Relaxed structures: Au(111) on BaO(110) (rock salt structure)

The metal film is strained to fit the substrate, and the learned potential PET-MAD placed it. DFT then relaxed the substrate's upper half and the film's two nearest planes, with the rest of the film rigid.

The substrate's slab alone (30 Ba and 30 O atoms), relaxed in r2SCAN+rVV10:
60
Lattice="-7.8033 0 0 -3.9016 -16.5532 0 0 0 28.892" pbc="T T F"
Ba -9.755 -13.733 5.5
Ba -5.854 -13.733 5.5
Ba -5.854 -8.216 5.5
Ba -1.952 -8.216 5.5
Ba -5.854 -2.698 5.5
Ba -1.952 -2.698 5.5
O -9.755 -11.353 5.7
O -5.854 -11.353 5.7
O -5.854 -5.835 5.7
O -1.952 -5.835 5.7
O -5.854 -0.317 5.7
O -1.952 -0.317 5.7
O -7.805 -13.808 7.235
O -3.903 -13.808 7.235
O -7.805 -8.291 7.235
O -3.903 -8.291 7.235
O -7.805 -2.773 7.235
O -3.903 -2.773 7.235
Ba -7.805 -16.545 7.325
Ba -3.903 -16.545 7.325
Ba -7.805 -11.027 7.325
Ba -3.903 -11.027 7.325
Ba -7.805 -5.509 7.325
Ba -3.903 -5.509 7.325
Ba -9.754 -13.794 9.32
Ba -5.853 -13.794 9.32
O -9.754 -11.036 9.32
O -5.853 -11.036 9.32
Ba -5.853 -8.277 9.32
Ba -1.951 -8.277 9.32
O -5.852 -5.518 9.32
O -1.951 -5.518 9.32
Ba -5.852 -2.759 9.32
Ba -1.951 -2.759 9.32
O -5.852 0 9.32
O -1.951 0 9.32
Ba -7.79 -5.489 11.261
Ba -3.918 -5.488 11.26
Ba -7.802 -0.035 11.306
Ba -3.896 -0.035 11.296
O -7.755 -13.841 11.406
O -3.949 -13.84 11.408
Ba -7.817 -11.033 11.391
Ba -3.89 -11.032 11.391
O -7.886 -8.213 11.433
O -3.813 -8.212 11.443
O -7.888 -2.78 11.421
O -3.816 -2.779 11.42
O -5.853 -10.602 12.933
O -5.856 -5.399 12.89
O -5.863 -0.298 12.903
O -5.854 -16.371 12.984
O -9.754 -11.521 12.961
O -1.953 -5.514 12.993
Ba -9.753 -13.896 13.14
Ba -5.852 -13.936 13.137
Ba -1.949 -2.827 13.134
Ba -5.856 -8.192 13.159
Ba -1.957 -8.006 13.151
Ba -5.851 -2.789 13.189

The strained film alone (72 Au atoms), relaxed in r2SCAN+rVV10:
72
Lattice="-7.8033 0 0 -3.9016 -16.5532 0 0 0 28.892" pbc="T T F"
Au -7.603 -16.256 16.141
Au -4.792 -15.343 16.14
Au -9.777 -14.423 16.136
Au -6.963 -13.494 16.142
Au -4.14 -12.587 16.139
Au -9.122 -11.653 16.122
Au -6.302 -10.735 16.148
Au -3.5 -9.831 16.132
Au -8.461 -8.896 16.13
Au -5.647 -7.982 16.137
Au -2.829 -7.07 16.146
Au -7.82 -6.142 16.148
Au -2.187 -4.304 16.14
Au -7.169 -3.389 16.137
Au -4.355 -2.46 16.136
Au -1.535 -1.549 16.138
Au -4.996 -5.226 16.163
Au -6.52 -0.634 16.158
Au -9.237 -16.015 18.559
Au -6.421 -15.094 18.555
Au -3.603 -14.176 18.555
Au -8.592 -13.261 18.551
Au -5.765 -12.339 18.56
Au -2.948 -11.417 18.551
Au -7.936 -10.51 18.559
Au -5.119 -9.576 18.559
Au -2.295 -8.662 18.55
Au -7.286 -7.737 18.553
Au -4.468 -6.817 18.558
Au -1.652 -5.899 18.559
Au -6.638 -4.978 18.559
Au -3.817 -4.056 18.557
Au -1.001 -3.14 18.554
Au -5.987 -2.22 18.556
Au -3.169 -1.3 18.555
Au -0.354 -0.38 18.558
Au -10.876 -15.766 20.919
Au -8.059 -14.846 20.919
Au -5.241 -13.927 20.919
Au -10.226 -13.007 20.919
Au -7.408 -12.087 20.919
Au -4.59 -11.168 20.919
Au -9.576 -10.248 20.919
Au -6.758 -9.328 20.919
Au -3.94 -8.409 20.919
Au -8.926 -7.489 20.919
Au -6.108 -6.57 20.919
Au -3.29 -5.65 20.919
Au -8.275 -4.73 20.919
Au -5.457 -3.811 20.919
Au -2.64 -2.891 20.919
Au -7.625 -1.971 20.919
Au -4.807 -1.052 20.919
Au -1.989 -0.132 20.919
Au -7.553 -16.379 23.286
Au -4.735 -15.459 23.286
Au -9.72 -14.54 23.286
Au -6.903 -13.62 23.286
Au -4.085 -12.7 23.286
Au -9.07 -11.781 23.286
Au -6.252 -10.861 23.286
Au -3.434 -9.941 23.286
Au -8.42 -9.022 23.286
Au -5.602 -8.102 23.286
Au -2.784 -7.183 23.286
Au -7.77 -6.263 23.286
Au -4.952 -5.343 23.286
Au -2.134 -4.424 23.286
Au -7.119 -3.504 23.286
Au -4.302 -2.584 23.286
Au -1.484 -1.665 23.286
Au -6.469 -0.745 23.286

The substrate's slab alone (30 Ba and 30 O atoms), relaxed in r2SCAN+rVV10:
60
Lattice="-7.8033 0 0 -3.9016 -16.5532 0 0 0 28.892" pbc="T T F"
Ba -9.755 -13.733 5.5
Ba -5.854 -13.733 5.5
Ba -5.854 -8.216 5.5
Ba -1.952 -8.216 5.5
Ba -5.854 -2.698 5.5
Ba -1.952 -2.698 5.5
O -9.755 -11.353 5.7
O -5.854 -11.353 5.7
O -5.854 -5.835 5.7
O -1.952 -5.835 5.7
O -5.854 -0.317 5.7
O -1.952 -0.317 5.7
O -7.805 -13.808 7.235
O -3.903 -13.808 7.235
O -7.805 -8.291 7.235
O -3.903 -8.291 7.235
O -7.805 -2.773 7.235
O -3.903 -2.773 7.235
Ba -7.805 -16.545 7.325
Ba -3.903 -16.545 7.325
Ba -7.805 -11.027 7.325
Ba -3.903 -11.027 7.325
Ba -7.805 -5.509 7.325
Ba -3.903 -5.509 7.325
Ba -9.754 -13.794 9.32
Ba -5.853 -13.794 9.32
O -9.754 -11.036 9.32
O -5.853 -11.036 9.32
Ba -5.853 -8.277 9.32
Ba -1.951 -8.277 9.32
O -5.852 -5.518 9.32
O -1.951 -5.518 9.32
Ba -5.852 -2.759 9.32
Ba -1.951 -2.759 9.32
O -5.852 0 9.32
O -1.951 0 9.32
Ba -7.805 -16.544 11.316
Ba -3.903 -16.544 11.316
Ba -7.805 -11.026 11.316
Ba -3.903 -11.026 11.316
Ba -7.805 -5.509 11.316
Ba -3.903 -5.509 11.316
O -7.805 -13.807 11.406
O -3.903 -13.807 11.406
O -7.805 -8.29 11.406
O -3.903 -8.29 11.406
O -7.805 -2.772 11.406
O -3.903 -2.772 11.406
O -9.756 -11.353 12.94
O -5.854 -11.353 12.94
O -5.854 -5.835 12.94
O -1.953 -5.835 12.94
O -5.854 -0.317 12.94
O -1.952 -0.317 12.94
Ba -9.756 -13.732 13.139
Ba -5.854 -13.732 13.139
Ba -5.854 -8.215 13.139
Ba -1.953 -8.215 13.139
Ba -5.854 -2.697 13.139
Ba -1.953 -2.697 13.139

The strained film alone (72 Au atoms), relaxed in r2SCAN+rVV10:
72
Lattice="-7.8033 0 0 -3.9016 -16.5532 0 0 0 28.892" pbc="T T F"
Au -7.77 -16.121 15.362
Au -4.952 -15.201 15.362
Au -9.938 -14.282 15.362
Au -7.12 -13.362 15.362
Au -4.302 -12.442 15.362
Au -9.287 -11.523 15.362
Au -6.469 -10.603 15.362
Au -3.652 -9.684 15.362
Au -8.637 -8.764 15.362
Au -5.819 -7.844 15.362
Au -3.001 -6.925 15.362
Au -7.987 -6.005 15.362
Au -5.169 -5.085 15.362
Au -2.351 -4.166 15.362
Au -7.336 -3.246 15.362
Au -4.519 -2.326 15.362
Au -1.701 -1.407 15.362
Au -6.686 -0.487 15.362
Au -9.413 -15.846 17.791
Au -6.595 -14.927 17.791
Au -3.778 -14.007 17.791
Au -8.763 -13.087 17.791
Au -5.945 -12.168 17.791
Au -3.127 -11.248 17.791
Au -8.113 -10.329 17.791
Au -5.295 -9.409 17.791
Au -2.477 -8.489 17.791
Au -7.462 -7.57 17.791
Au -4.645 -6.65 17.791
Au -1.827 -5.73 17.791
Au -6.812 -4.811 17.791
Au -3.994 -3.891 17.791
Au -1.176 -2.972 17.791
Au -6.162 -2.052 17.791
Au -3.344 -1.132 17.791
Au -0.526 -0.213 17.791
Au -6.082 -16.467 20.149
Au -11.068 -15.547 20.149
Au -8.25 -14.628 20.149
Au -5.432 -13.708 20.149
Au -10.417 -12.789 20.149
Au -7.599 -11.869 20.149
Au -4.782 -10.949 20.149
Au -9.767 -10.03 20.149
Au -6.949 -9.11 20.149
Au -4.131 -8.19 20.149
Au -9.117 -7.271 20.149
Au -6.299 -6.351 20.149
Au -3.481 -5.431 20.149
Au -8.467 -4.512 20.149
Au -5.649 -3.592 20.149
Au -2.831 -2.673 20.149
Au -7.816 -1.753 20.149
Au -4.998 -0.833 20.149
Au -7.744 -16.16 22.516
Au -4.926 -15.241 22.516
Au -9.912 -14.321 22.516
Au -7.094 -13.402 22.516
Au -4.276 -12.482 22.516
Au -9.261 -11.562 22.516
Au -6.444 -10.643 22.516
Au -3.626 -9.723 22.516
Au -8.611 -8.803 22.516
Au -5.793 -7.884 22.516
Au -2.975 -6.964 22.516
Au -7.961 -6.045 22.516
Au -5.143 -5.125 22.516
Au -2.325 -4.205 22.516
Au -7.311 -3.286 22.516
Au -4.493 -2.366 22.516
Au -1.675 -1.446 22.516
Au -6.66 -0.527 22.516
